Relaxed structures from a DFT study of Mn at the Σ9 (114)[1-10] symmetric tilt grain boundary in fcc Cu

They can include metastable forms and reference structures, such as a clean host or a free molecule. Learned potentials proposed many of the starting structures, and made any amorphous part.

A bicrystal and its third vector (Cu215Mn, net moment 4.2 μB), relaxed in r2SCAN:
216
Lattice="10.1135 0 0 5.0567 10.727 -0.0013 0.0001 -0.0029 22.935" pbc="T T T"
Cu 5.692 7.98 0.038
Cu 8.22 7.98 0.037
Cu 10.749 7.979 0.038
Cu 13.277 7.979 0.038
Cu 3.163 4.629 0.597
Cu 5.692 4.629 0.596
Cu 8.221 4.629 0.596
Cu 10.749 4.629 0.597
Cu 0.635 0.575 1.015
Cu 3.164 0.575 1.015
Cu 5.692 0.576 1.016
Cu 8.22 0.576 1.016
Cu 4.428 6.589 1.575
Cu 6.956 6.589 1.573
Cu 9.484 6.589 1.575
Cu 12.013 6.588 1.575
Cu 4.427 9.206 2.003
Cu 6.956 9.206 2.002
Cu 9.485 9.206 2.003
Cu 12.013 9.206 2.003
Cu 3.164 2.738 2.141
Cu 5.693 2.739 2.143
Cu 8.22 2.739 2.143
Cu 10.749 2.738 2.141
Cu 3.165 5.025 3.015
Cu 5.695 5.025 3.014
Cu 8.218 5.025 3.014
Cu 10.747 5.025 3.015
Cu 1.9 0.829 3.151
Cu 4.428 0.829 3.153
Cu 6.956 0.83 3.154
Cu 9.484 0.829 3.153
Cu 5.693 7.46 3.559
Cu 8.22 7.46 3.559
Cu 10.749 7.46 3.562
Cu 13.277 7.46 3.562
Cu 1.9 3.257 4.212
Cu 4.429 3.256 4.215
Cu 6.956 3.257 4.219
Cu 9.483 3.256 4.215
Cu 5.693 9.755 4.287
Cu 8.22 9.755 4.287
Cu 10.749 9.755 4.29
Cu 13.277 9.755 4.29
Cu 4.432 5.728 5.023
Cu 6.956 5.728 5.029
Cu 9.481 5.728 5.023
Cu 12.013 5.727 5.026
Cu 3.163 1.407 5.232
Cu 5.692 1.407 5.236
Cu 8.22 1.407 5.236
Cu 10.75 1.407 5.232
Cu 4.432 8.041 5.722
Cu 6.956 8.039 5.724
Cu 9.481 8.041 5.722
Cu 12.013 8.042 5.727
Cu 3.165 3.95 6.228
Cu 10.748 3.95 6.228
Cu 5.691 3.957 6.237
Cu 8.222 3.957 6.237
Cu 6.956 10.349 6.425
Cu 9.481 10.358 6.423
Cu 12.013 10.358 6.428
Cu 14.545 10.358 6.423
Cu 1.9 2.092 7.249
Cu 3.171 6.322 7.154
Cu 5.695 6.326 7.169
Cu 8.218 6.326 7.17
Cu 10.742 6.322 7.155
Cu 4.426 2.104 7.252
Cu 6.956 2.107 7.253
Cu 9.486 2.104 7.252
Cu 5.696 8.62 7.89
Cu 8.217 8.62 7.89
Cu 10.739 8.634 7.879
Cu 13.288 8.634 7.879
Cu 4.422 4.532 8.326
Cu 6.956 4.53 8.323
Cu 9.491 4.532 8.326
Cu 12.013 4.497 8.309
Cu 0.635 0.321 8.442
Cu 3.164 0.321 8.442
Cu 5.691 0.334 8.442
Cu 8.222 0.334 8.442
Cu 3.165 2.598 9.331
Cu 5.692 2.615 9.331
Cu 8.221 2.615 9.331
Cu 10.748 2.598 9.331
Cu 4.469 6.876 9.471
Cu 6.957 6.875 9.474
Cu 9.444 6.876 9.471
Mn 12.014 6.876 9.475
Cu 6.956 9.482 9.882
Cu 9.489 9.48 9.881
Cu 12.013 9.511 9.889
Cu 14.537 9.48 9.881
Cu 3.169 4.74 10.481
Cu 10.744 4.74 10.481
Cu 5.695 4.768 10.468
Cu 8.218 4.768 10.468
Cu 0.635 0.705 10.864
Cu 3.164 0.705 10.864
Cu 5.689 0.717 10.867
Cu 8.224 0.717 10.867
Cu 5.694 8.125 11.448
Cu 8.219 8.125 11.448
Cu 1.9 2.712 11.521
Cu 4.429 2.718 11.522
Cu 6.957 2.727 11.515
Cu 9.484 2.718 11.522
Cu 10.747 8.145 11.471
Cu 13.279 8.145 11.471
Cu 4.421 6.104 12.06
Cu 6.957 6.101 12.068
Cu 9.492 6.104 12.06
Cu 12.013 6.097 12.083
Cu 6.956 10.153 12.497
Cu 9.482 10.16 12.502
Cu 12.013 10.165 12.502
Cu 14.544 10.16 12.502
Cu 3.163 4.129 13.049
Cu 5.691 4.137 13.041
Cu 8.223 4.137 13.041
Cu 10.751 4.129 13.049
Cu 3.163 1.516 13.487
Cu 5.693 1.519 13.487
Cu 8.22 1.519 13.487
Cu 10.75 1.516 13.487
Cu 4.434 7.986 13.628
Cu 6.956 7.985 13.623
Cu 9.479 7.986 13.628
Cu 12.013 7.987 13.632
Cu 4.427 5.696 14.486
Cu 6.956 5.696 14.487
Cu 9.486 5.696 14.486
Cu 12.013 5.694 14.499
Cu 5.694 9.895 14.634
Cu 8.219 9.895 14.634
Cu 10.748 9.895 14.633
Cu 13.278 9.895 14.633
Cu 1.9 3.263 15.04
Cu 4.429 3.263 15.036
Cu 6.956 3.263 15.033
Cu 9.484 3.263 15.036
Cu 5.693 7.462 15.696
Cu 8.219 7.462 15.696
Cu 10.747 7.463 15.696
Cu 13.279 7.463 15.696
Cu 1.9 0.969 15.771
Cu 4.428 0.969 15.769
Cu 6.956 0.969 15.77
Cu 9.485 0.969 15.769
Cu 3.166 4.988 16.506
Cu 5.692 4.99 16.502
Cu 8.22 4.99 16.502
Cu 10.747 4.988 16.506
Cu 4.428 9.316 16.71
Cu 6.956 9.316 16.711
Cu 9.484 9.316 16.71
Cu 12.013 9.316 16.709
Cu 3.164 2.678 17.206
Cu 5.692 2.679 17.204
Cu 8.22 2.679 17.204
Cu 10.749 2.678 17.206
Cu 4.429 6.762 17.708
Cu 6.956 6.761 17.709
Cu 9.484 6.762 17.708
Cu 12.013 6.761 17.707
Cu 0.636 0.366 17.907
Cu 3.163 0.366 17.907
Cu 5.692 0.367 17.905
Cu 8.221 0.367 17.905
Cu 4.429 4.388 18.645
Cu 6.956 4.388 18.643
Cu 9.484 4.388 18.645
Cu 12.013 4.388 18.644
Cu 5.692 8.614 18.722
Cu 8.221 8.614 18.722
Cu 10.749 8.614 18.721
Cu 13.277 8.614 18.721
Cu 1.9 2.094 19.373
Cu 4.428 2.094 19.372
Cu 6.956 2.094 19.371
Cu 9.484 2.094 19.372
Cu 3.164 6.186 19.786
Cu 5.692 6.186 19.787
Cu 8.221 6.186 19.787
Cu 10.749 6.186 19.786
Cu 6.956 10.385 19.917
Cu 9.485 10.384 19.917
Cu 12.013 10.385 19.916
Cu 14.541 10.384 19.917
Cu 4.428 8.098 20.794
Cu 6.956 8.098 20.794
Cu 9.485 8.098 20.794
Cu 12.013 8.099 20.793
Cu 3.164 3.838 20.933
Cu 5.692 3.837 20.933
Cu 8.22 3.837 20.933
Cu 10.748 3.838 20.933
Cu 0.635 1.221 21.358
Cu 3.164 1.221 21.358
Cu 5.693 1.221 21.358
Cu 8.22 1.221 21.358
Cu 4.428 5.936 21.923
Cu 6.956 5.936 21.923
Cu 9.485 5.936 21.923
Cu 12.013 5.936 21.922
Cu 6.956 9.99 22.336
Cu 9.485 9.989 22.336
Cu 12.013 9.99 22.337
Cu 14.541 9.989 22.336
Cu 1.9 2.608 22.897
Cu 4.428 2.607 22.898
Cu 6.956 2.608 22.899
Cu 9.485 2.607 22.898

A bicrystal and its third vector (Cu216), relaxed in r2SCAN:
216
Lattice="10.1135 0 0 5.0567 10.727 0 0 0 22.8999" pbc="T T T"
Cu 5.689 7.968 0.037
Cu 8.217 7.968 0.037
Cu 10.746 7.968 0.037
Cu 13.274 7.968 0.037
Cu 3.16 4.62 0.599
Cu 5.689 4.62 0.599
Cu 8.217 4.62 0.599
Cu 10.746 4.62 0.599
Cu 0.632 0.568 1.012
Cu 3.16 0.568 1.012
Cu 5.689 0.568 1.012
Cu 8.217 0.568 1.012
Cu 4.425 6.579 1.575
Cu 6.953 6.579 1.575
Cu 9.481 6.579 1.575
Cu 12.01 6.579 1.575
Cu 4.425 9.198 2
Cu 6.953 9.198 2
Cu 9.481 9.198 2
Cu 12.01 9.198 2
Cu 3.16 2.731 2.143
Cu 5.689 2.731 2.143
Cu 8.217 2.731 2.143
Cu 10.746 2.731 2.143
Cu 3.16 5.018 3.018
Cu 5.689 5.018 3.018
Cu 8.217 5.018 3.018
Cu 10.746 5.018 3.018
Cu 1.896 0.821 3.148
Cu 4.425 0.821 3.148
Cu 6.953 0.821 3.148
Cu 9.481 0.821 3.148
Cu 5.689 7.457 3.558
Cu 8.217 7.457 3.558
Cu 10.746 7.457 3.558
Cu 13.274 7.457 3.558
Cu 1.896 3.252 4.215
Cu 4.425 3.252 4.215
Cu 6.953 3.252 4.215
Cu 9.481 3.252 4.215
Cu 5.689 9.751 4.287
Cu 8.217 9.751 4.287
Cu 10.746 9.751 4.287
Cu 13.274 9.751 4.287
Cu 4.425 5.735 5.025
Cu 6.953 5.735 5.025
Cu 9.481 5.735 5.025
Cu 12.01 5.735 5.025
Cu 3.16 1.4 5.226
Cu 5.689 1.4 5.226
Cu 8.217 1.4 5.226
Cu 10.746 1.4 5.226
Cu 4.425 8.045 5.725
Cu 6.953 8.045 5.725
Cu 9.481 8.045 5.725
Cu 12.01 8.045 5.725
Cu 3.16 3.963 6.224
Cu 5.689 3.963 6.224
Cu 8.217 3.963 6.224
Cu 10.746 3.963 6.224
Cu 6.953 10.356 6.425
Cu 9.481 10.356 6.425
Cu 12.01 10.356 6.425
Cu 14.538 10.356 6.425
Cu 1.896 2.112 7.235
Cu 4.425 2.112 7.235
Cu 6.953 2.112 7.235
Cu 9.481 2.112 7.235
Cu 3.16 6.34 7.163
Cu 5.689 6.34 7.163
Cu 8.217 6.34 7.163
Cu 10.746 6.34 7.163
Cu 5.689 8.634 7.892
Cu 8.217 8.634 7.892
Cu 10.746 8.634 7.892
Cu 13.274 8.634 7.892
Cu 4.425 4.543 8.302
Cu 6.953 4.543 8.302
Cu 9.481 4.543 8.302
Cu 12.01 4.543 8.302
Cu 0.632 0.345 8.432
Cu 3.16 0.345 8.432
Cu 5.689 0.345 8.432
Cu 8.217 0.345 8.432
Cu 3.16 2.633 9.307
Cu 5.689 2.633 9.307
Cu 8.217 2.633 9.307
Cu 10.746 2.633 9.307
Cu 4.425 6.893 9.45
Cu 6.953 6.893 9.45
Cu 9.481 6.893 9.45
Cu 12.01 6.893 9.45
Cu 6.953 9.512 9.875
Cu 9.481 9.512 9.875
Cu 12.01 9.512 9.875
Cu 14.538 9.512 9.875
Cu 3.16 4.795 10.438
Cu 5.689 4.795 10.438
Cu 8.217 4.795 10.438
Cu 10.746 4.795 10.438
Cu 0.632 0.744 10.851
Cu 3.16 0.744 10.851
Cu 5.689 0.744 10.851
Cu 8.217 0.744 10.851
Cu 5.689 8.123 11.413
Cu 8.217 8.123 11.413
Cu 10.746 8.123 11.413
Cu 13.274 8.123 11.413
Cu 1.896 2.759 11.487
Cu 4.425 2.759 11.487
Cu 6.953 2.759 11.487
Cu 9.481 2.759 11.487
Cu 4.425 6.107 12.049
Cu 6.953 6.107 12.049
Cu 9.481 6.107 12.049
Cu 12.01 6.107 12.049
Cu 6.953 10.159 12.462
Cu 9.481 10.159 12.462
Cu 12.01 10.159 12.462
Cu 14.538 10.159 12.462
Cu 3.16 4.148 13.025
Cu 5.689 4.148 13.025
Cu 8.217 4.148 13.025
Cu 10.746 4.148 13.025
Cu 3.16 1.529 13.45
Cu 5.689 1.529 13.45
Cu 8.217 1.529 13.45
Cu 10.746 1.529 13.45
Cu 4.425 7.996 13.593
Cu 6.953 7.996 13.593
Cu 9.481 7.996 13.593
Cu 12.01 7.996 13.593
Cu 4.425 5.709 14.468
Cu 6.953 5.709 14.468
Cu 9.481 5.709 14.468
Cu 12.01 5.709 14.468
Cu 5.689 9.906 14.598
Cu 8.217 9.906 14.598
Cu 10.746 9.906 14.598
Cu 13.274 9.906 14.598
Cu 1.896 3.27 15.008
Cu 4.425 3.27 15.008
Cu 6.953 3.27 15.008
Cu 9.481 3.27 15.008
Cu 1.896 0.976 15.737
Cu 4.425 0.976 15.737
Cu 6.953 0.976 15.737
Cu 9.481 0.976 15.737
Cu 5.689 7.475 15.665
Cu 8.217 7.475 15.665
Cu 10.746 7.475 15.665
Cu 13.274 7.475 15.665
Cu 3.16 4.992 16.475
Cu 5.689 4.992 16.475
Cu 8.217 4.992 16.475
Cu 10.746 4.992 16.475
Cu 4.425 9.327 16.676
Cu 6.953 9.327 16.676
Cu 9.481 9.327 16.676
Cu 12.01 9.327 16.676
Cu 3.16 2.682 17.175
Cu 5.689 2.682 17.175
Cu 8.217 2.682 17.175
Cu 10.746 2.682 17.175
Cu 4.425 6.764 17.674
Cu 6.953 6.764 17.674
Cu 9.481 6.764 17.674
Cu 12.01 6.764 17.674
Cu 0.632 0.371 17.875
Cu 3.16 0.371 17.875
Cu 5.689 0.371 17.875
Cu 8.217 0.371 17.875
Cu 4.425 4.387 18.613
Cu 6.953 4.387 18.613
Cu 9.481 4.387 18.613
Cu 12.01 4.387 18.613
Cu 5.689 8.615 18.685
Cu 8.217 8.615 18.685
Cu 10.746 8.615 18.685
Cu 13.274 8.615 18.685
Cu 1.896 2.093 19.342
Cu 4.425 2.093 19.342
Cu 6.953 2.093 19.342
Cu 9.481 2.093 19.342
Cu 3.16 6.184 19.752
Cu 5.689 6.184 19.752
Cu 8.217 6.184 19.752
Cu 10.746 6.184 19.752
Cu 6.953 10.382 19.882
Cu 9.481 10.382 19.882
Cu 12.01 10.382 19.882
Cu 14.538 10.382 19.882
Cu 4.425 8.094 20.757
Cu 6.953 8.094 20.757
Cu 9.481 8.094 20.757
Cu 12.01 8.094 20.757
Cu 3.16 3.834 20.9
Cu 5.689 3.834 20.9
Cu 8.217 3.834 20.9
Cu 10.746 3.834 20.9
Cu 0.632 1.215 21.324
Cu 3.16 1.215 21.324
Cu 5.689 1.215 21.324
Cu 8.217 1.215 21.324
Cu 4.425 5.932 21.888
Cu 6.953 5.932 21.888
Cu 9.481 5.932 21.888
Cu 12.01 5.932 21.888
Cu 6.953 9.983 22.301
Cu 9.481 9.983 22.301
Cu 12.01 9.983 22.301
Cu 14.538 9.983 22.301
Cu 1.896 2.604 22.863
Cu 4.425 2.604 22.863
Cu 6.953 2.604 22.863
Cu 9.481 2.604 22.863

A bicrystal and its third vector (Cu53Mn, net moment 3.9 μB), relaxed in r2SCAN:
54
Lattice="2.5284 0 0 0 10.727 -0.0039 0.0002 -0.0083 23.0186" pbc="T T T"
Cu 0.635 7.988 0.028
Cu 0.634 4.635 0.59
Cu 0.635 0.576 1.018
Cu 1.898 6.596 1.568
Cu 1.898 9.207 2.002
Cu 0.634 2.743 2.141
Cu 0.634 5.028 3.009
Cu 1.898 0.835 3.158
Cu 0.634 7.459 3.562
Cu 1.898 3.261 4.217
Cu 0.634 9.757 4.291
Cu 1.898 5.718 5.022
Cu 0.634 1.414 5.244
Cu 1.898 8.035 5.723
Cu 0.634 3.943 6.247
Cu 1.898 10.357 6.427
Cu 0.634 6.307 7.159
Cu 1.898 2.091 7.276
Cu 0.634 8.627 7.878
Cu 1.898 4.493 8.354
Cu 0.634 0.311 8.458
Cu 0.634 2.574 9.373
Mn 1.896 6.862 9.511
Cu 1.898 9.473 9.904
Cu 0.634 4.701 10.541
Cu 0.634 0.676 10.898
Cu 0.634 8.185 11.55
Cu 1.898 2.673 11.581
Cu 1.899 6.113 12.109
Cu 1.899 10.19 12.584
Cu 0.634 4.127 13.088
Cu 0.635 1.525 13.564
Cu 1.898 7.988 13.7
Cu 1.899 5.69 14.54
Cu 0.634 9.893 14.707
Cu 1.899 3.267 15.097
Cu 1.899 0.971 15.838
Cu 0.634 7.452 15.763
Cu 0.635 4.989 16.566
Cu 1.899 9.31 16.78
Cu 0.634 2.68 17.273
Cu 1.899 6.758 17.781
Cu 0.635 0.364 17.975
Cu 1.899 4.387 18.716
Cu 0.635 8.612 18.795
Cu 1.899 2.093 19.443
Cu 0.634 6.184 19.863
Cu 1.899 10.385 19.988
Cu 1.899 8.098 20.868
Cu 0.635 3.831 21.01
Cu 0.635 1.22 21.432
Cu 1.899 5.932 21.999
Cu 1.9 9.99 22.412
Cu 1.899 2.598 22.983
